Relaxed crystal structures

Ru15B24P (P3m1), relaxed in r2SCAN:
{"group": "P3m1", "cell": {"a": 5.809, "c": 12.863}, "sites": [["Ru", "1a", 0, 0, 0], ["Ru", "1a", 0, 0, 0.2209], ["Ru", "1b", "1/3", "2/3", 0.4984], ["Ru", "3d", 0.4997, 0.5003, 0.221], ["Ru", "3d", 0.5024, 0.4976, 0.0028], ["Ru", "3d", 0.8334, 0.1666, 0.7187], ["Ru", "3d", 0.8339, 0.1661, 0.5006], ["B", "1a", 0, 0, 0.3906], ["B", "1a", 0, 0, 0.6118], ["B", "1a", 0, 0, 0.8277], ["B", "1b", "1/3", "2/3", 0.11], ["B", "1b", "1/3", "2/3", 0.33], ["B", "1b", "1/3", "2/3", 0.8964], ["B", "3d", 0.4963, 0.5037, 0.6074], ["B", "3d", 0.5003, 0.4997, 0.3907], ["B", "3d", 0.5013, 0.4987, 0.8328], ["B", "3d", 0.8333, 0.1667, 0.112], ["B", "3d", 0.8327, 0.1673, 0.3308], ["B", "3d", 0.8331, 0.1669, 0.8893], ["P", "1b", "1/3", "2/3", 0.7521]]}

Ru15CuB24 (P3m1), relaxed in r2SCAN:
{"group": "P3m1", "cell": {"a": 5.817, "c": 12.747}, "sites": [["Ru", "1a", 0, 0, 0], ["Ru", "1a", 0, 0, 0.2199], ["Ru", "1b", "1/3", "2/3", 0.5021], ["Ru", "3d", 0.4993, 0.5007, 0.9996], ["Ru", "3d", 0.5, 0.5, 0.2202], ["Ru", "3d", 0.8337, 0.1663, 0.5006], ["Ru", "3d", 0.8348, 0.1652, 0.7202], ["Cu", "1b", "1/3", "2/3", 0.721], ["B", "1a", 0, 0, 0.3906], ["B", "1a", 0, 0, 0.6113], ["B", "1a", 0, 0, 0.8286], ["B", "1b", "1/3", "2/3", 0.1107], ["B", "1b", "1/3", "2/3", 0.33], ["B", "1b", "1/3", "2/3", 0.8901], ["B", "3d", 0.5004, 0.4996, 0.3912], ["B", "3d", 0.4999, 0.5001, 0.6095], ["B", "3d", 0.5003, 0.4997, 0.8299], ["B", "3d", 0.8328, 0.1672, 0.1096], ["B", "3d", 0.8333, 0.1667, 0.3295], ["B", "3d", 0.8338, 0.1662, 0.8902]]}

LiRu15B24 (P3m1), relaxed in r2SCAN:
{"group": "P3m1", "cell": {"a": 5.798, "c": 12.808}, "sites": [["Li", "1a", 0, 0, 0], ["Ru", "1a", 0, 0, 0.2138], ["Ru", "1b", "1/3", "2/3", 0.4961], ["Ru", "1b", "1/3", "2/3", 0.7158], ["Ru", "3d", 0.4993, 0.5007, 0.2155], ["Ru", "3d", 0.4989, 0.5011, 0.9951], ["Ru", "3d", 0.8334, 0.1666, 0.4954], ["Ru", "3d", 0.834, 0.166, 0.7151], ["B", "1a", 0, 0, 0.3854], ["B", "1a", 0, 0, 0.6049], ["B", "1a", 0, 0, 0.8281], ["B", "1b", "1/3", "2/3", 0.1023], ["B", "1b", "1/3", "2/3", 0.3263], ["B", "1b", "1/3", "2/3", 0.8875], ["B", "3d", 0.5001, 0.4999, 0.386], ["B", "3d", 0.4998, 0.5002, 0.8253], ["B", "3d", 0.501, 0.499, 0.606], ["B", "3d", 0.831, 0.169, 0.1094], ["B", "3d", 0.8334, 0.1666, 0.3247], ["B", "3d", 0.8334, 0.1666, 0.8836]]}

Ru15InB24 (P3m1), relaxed in r2SCAN:
{"group": "P3m1", "cell": {"a": 5.85, "c": 12.888}, "sites": [["Ru", "1a", 0, 0, 0], ["Ru", "1a", 0, 0, 0.218], ["Ru", "1b", "1/3", "2/3", 0.4982], ["Ru", "3d", 0.5003, 0.4997, 0.0023], ["Ru", "3d", 0.4997, 0.5003, 0.2198], ["Ru", "3d", 0.8338, 0.1662, 0.4967], ["Ru", "3d", 0.8345, 0.1655, 0.7203], ["In", "1b", "1/3", "2/3", 0.7098], ["B", "1a", 0, 0, 0.3863], ["B", "1a", 0, 0, 0.6093], ["B", "1a", 0, 0, 0.829], ["B", "1b", "1/3", "2/3", 0.1093], ["B", "1b", "1/3", "2/3", 0.3285], ["B", "1b", "1/3", "2/3", 0.8932], ["B", "3d", 0.4991, 0.5009, 0.3887], ["B", "3d", 0.5063, 0.4937, 0.8375], ["B", "3d", 0.5147, 0.4853, 0.5983], ["B", "3d", 0.8323, 0.1677, 0.1103], ["B", "3d", 0.8338, 0.1662, 0.3273], ["B", "3d", 0.8345, 0.1655, 0.8918]]}

Ru15PtB24 (P3m1), relaxed in r2SCAN:
{"group": "P3m1", "cell": {"a": 5.851, "c": 12.729}, "sites": [["Ru", "1a", 0, 0, 0], ["Ru", "1a", 0, 0, 0.2197], ["Ru", "1b", "1/3", "2/3", 0.5013], ["Ru", "3d", 0.5, 0.5, 0.2199], ["Ru", "3d", 0.5001, 0.4999, 0.9997], ["Ru", "3d", 0.8335, 0.1665, 0.7198], ["Ru", "3d", 0.8336, 0.1664, 0.4996], ["Pt", "1b", "1/3", "2/3", 0.7213], ["B", "1a", 0, 0, 0.39], ["B", "1a", 0, 0, 0.6076], ["B", "1a", 0, 0, 0.8292], ["B", "1b", "1/3", "2/3", 0.1106], ["B", "1b", "1/3", "2/3", 0.3296], ["B", "1b", "1/3", "2/3", 0.8947], ["B", "3d", 0.5, 0.5, 0.3908], ["B", "3d", 0.5042, 0.4958, 0.6077], ["B", "3d", 0.5043, 0.4957, 0.8299], ["B", "3d", 0.8334, 0.1666, 0.1101], ["B", "3d", 0.8333, 0.1667, 0.3285], ["B", "3d", 0.8344, 0.1656, 0.8915]]}

Ru15GeB24 (P3m1), relaxed in r2SCAN:
{"group": "P3m1", "cell": {"a": 5.831, "c": 12.791}, "sites": [["Ru", "1a", 0, 0, 0], ["Ru", "1a", 0, 0, 0.2196], ["Ru", "1b", "1/3", "2/3", 0.5046], ["Ru", "3d", 0.499, 0.501, 0.221], ["Ru", "3d", 0.5012, 0.4988, 0.0012], ["Ru", "3d", 0.8337, 0.1663, 0.4997], ["Ru", "3d", 0.8346, 0.1654, 0.7199], ["Ge", "1b", "1/3", "2/3", 0.7146], ["B", "1a", 0, 0, 0.3895], ["B", "1a", 0, 0, 0.6095], ["B", "1a", 0, 0, 0.8294], ["B", "1b", "1/3", "2/3", 0.1071], ["B", "1b", "1/3", "2/3", 0.3327], ["B", "1b", "1/3", "2/3", 0.8789], ["B", "3d", 0.4997, 0.5003, 0.3911], ["B", "3d", 0.5016, 0.4984, 0.8331], ["B", "3d", 0.5093, 0.4907, 0.6053], ["B", "3d", 0.8313, 0.1687, 0.1104], ["B", "3d", 0.8332, 0.1668, 0.8904], ["B", "3d", 0.8337, 0.1663, 0.3293]]}

NbRu15B24 (P3m1), relaxed in r2SCAN:
{"group": "P3m1", "cell": {"a": 5.813, "c": 12.914}, "sites": [["Nb", "1a", 0, 0, 0], ["Ru", "1a", 0, 0, 0.2212], ["Ru", "1b", "1/3", "2/3", 0.4989], ["Ru", "1b", "1/3", "2/3", 0.7183], ["Ru", "3d", 0.4989, 0.5011, 0.9974], ["Ru", "3d", 0.4999, 0.5001, 0.2203], ["Ru", "3d", 0.8325, 0.1675, 0.715], ["Ru", "3d", 0.8337, 0.1663, 0.4977], ["B", "1a", 0, 0, 0.3897], ["B", "1a", 0, 0, 0.6084], ["B", "1a", 0, 0, 0.8302], ["B", "1b", "1/3", "2/3", 0.1087], ["B", "1b", "1/3", "2/3", 0.33], ["B", "1b", "1/3", "2/3", 0.8876], ["B", "3d", 0.5001, 0.4999, 0.3895], ["B", "3d", 0.5007, 0.4993, 0.6072], ["B", "3d", 0.5015, 0.4985, 0.8265], ["B", "3d", 0.8272, 0.1728, 0.1155], ["B", "3d", 0.8341, 0.1659, 0.329], ["B", "3d", 0.8345, 0.1655, 0.8832]]}

VRu15B24 (P3m1), relaxed in r2SCAN:
{"group": "P3m1", "cell": {"a": 5.791, "c": 12.838}, "sites": [["V", "1a", 0, 0, 0], ["Ru", "1a", 0, 0, 0.2205], ["Ru", "1b", "1/3", "2/3", 0.5015], ["Ru", "1b", "1/3", "2/3", 0.7218], ["Ru", "3d", 0.4989, 0.5011, 0.001], ["Ru", "3d", 0.5001, 0.4999, 0.2216], ["Ru", "3d", 0.8328, 0.1672, 0.72], ["Ru", "3d", 0.8337, 0.1663, 0.5007], ["B", "1a", 0, 0, 0.3908], ["B", "1a", 0, 0, 0.612], ["B", "1a", 0, 0, 0.8382], ["B", "1b", "1/3", "2/3", 0.1122], ["B", "1b", "1/3", "2/3", 0.3315], ["B", "1b", "1/3", "2/3", 0.8915], ["B", "3d", 0.5001, 0.4999, 0.3916], ["B", "3d", 0.501, 0.499, 0.6108], ["B", "3d", 0.5016, 0.4984, 0.831], ["B", "3d", 0.8327, 0.1673, 0.1134], ["B", "3d", 0.8337, 0.1663, 0.3308], ["B", "3d", 0.8366, 0.1634, 0.8903]]}
